Relaxed structures: In(101) on Ta-ended TaN(0001) (ε-TaN structure)

The metal film is strained to fit the substrate, and the learned potential PET-MAD placed it. DFT then relaxed the substrate's upper half and the film's two nearest planes, with the rest of the film rigid.

The strained film alone (28 In atoms), relaxed in r2SCAN+rVV10:
28
Lattice="-7.7835 -4.4938 0 0 -8.9876 0 0 0 28.381" pbc="T T F"
In -0.31 -5.902 14.834
In -3.589 -5.207 14.78
In -6.976 -4.596 14.818
In -1.396 -2.631 14.838
In -4.717 -11.004 14.908
In -2.555 -8.391 14.875
In -5.881 -7.851 14.853
In -4.121 -7.006 17.449
In -2.964 -10.203 17.478
In -6.301 -9.562 17.497
In -0.753 -7.625 17.469
In -7.465 -6.35 17.484
In -1.922 -4.423 17.452
In -5.23 -3.804 17.485
In -6.713 -11.497 19.98
In -1.153 -9.571 19.98
In -4.489 -8.929 19.98
In -2.265 -6.362 19.98
In -5.601 -5.72 19.98
In -0.041 -3.794 19.98
In -3.377 -3.152 19.98
In -4.716 -10.98 22.679
In -2.492 -8.412 22.679
In -5.827 -7.77 22.679
In -0.268 -5.844 22.679
In -3.604 -5.202 22.679
In -6.939 -4.56 22.679
In -1.38 -2.634 22.679

The substrate's slab alone (27 N and 27 Ta atoms), relaxed in r2SCAN+rVV10:
54
Lattice="-7.7835 -4.4938 0 0 -8.9876 0 0 0 28.381" pbc="T T F"
N -6.156 -10.662 5.515
Ta -5.189 -8.988 5.5
N -3.256 -8.988 5.515
N -6.156 -7.314 5.515
N -0.967 -7.314 5.515
N -3.562 -6.168 5.515
N -5.851 -4.494 5.515
Ta -2.595 -4.494 5.5
N -0.662 -4.494 5.515
N -3.561 -2.82 5.515
N -0.967 -1.675 5.515
Ta 0 0 5.5
Ta -2.595 -7.49 6.701
Ta -5.189 -5.992 6.701
Ta 0 -5.992 6.701
Ta -5.189 -2.996 6.701
Ta 0 -2.996 6.701
Ta -2.595 -1.498 6.701
N -6.208 -10.752 8.281
Ta -5.189 -8.988 8.281
N -3.151 -8.988 8.281
N -6.208 -7.223 8.281
N -1.019 -7.223 8.281
N -3.613 -6.259 8.281
N -5.746 -4.494 8.281
Ta -2.595 -4.494 8.281
N -0.557 -4.494 8.281
N -3.613 -2.729 8.281
N -1.019 -1.765 8.281
Ta 0 0 8.281
Ta -2.595 -7.49 9.713
Ta -5.189 -5.992 9.713
Ta 0 -5.992 9.713
Ta -5.189 -2.996 9.713
Ta 0 -2.996 9.713
Ta -2.595 -1.498 9.713
N -6.204 -10.745 11.166
Ta -5.189 -8.988 11.212
N -3.16 -8.988 11.165
N -6.204 -7.231 11.165
N -1.015 -7.231 11.165
N -3.609 -6.251 11.166
N -5.755 -4.494 11.165
Ta -2.595 -4.494 11.212
N -0.566 -4.494 11.165
N -3.609 -2.737 11.165
N -1.015 -1.757 11.166
Ta 0 0 11.212
Ta -2.594 -7.489 12.58
Ta -5.19 -5.991 12.58
Ta -0.001 -5.991 12.58
Ta -5.189 -2.996 12.58
Ta 0 -2.996 12.58
Ta -2.595 -1.498 12.58

The strained film alone (28 In atoms), relaxed in r2SCAN+rVV10:
28
Lattice="-7.7835 -4.4938 0 0 -8.9876 0 0 0 28.381" pbc="T T F"
In -5.316 -10.994 14.934
In -3.092 -8.426 14.934
In -6.428 -7.784 14.934
In -0.868 -5.858 14.934
In -4.204 -5.216 14.934
In -7.54 -4.574 14.934
In -1.98 -2.648 14.934
In -3.394 -10.407 17.548
In -6.729 -9.765 17.548
In -1.17 -7.839 17.548
In -4.506 -7.197 17.548
In -2.282 -4.63 17.548
In -5.617 -3.988 17.548
In -0.058 -2.062 17.548
In -7.011 -11.773 20.057
In -4.788 -9.205 20.057
In -2.564 -6.637 20.057
In -5.9 -5.995 20.057
In -0.34 -4.069 20.057
In -3.676 -3.427 20.057
In -1.452 -0.859 20.057
In -5.014 -11.255 22.756
In -2.79 -8.687 22.756
In -6.126 -8.045 22.756
In -0.567 -6.119 22.756
In -3.902 -5.477 22.756
In -7.238 -4.836 22.756
In -1.679 -2.91 22.756
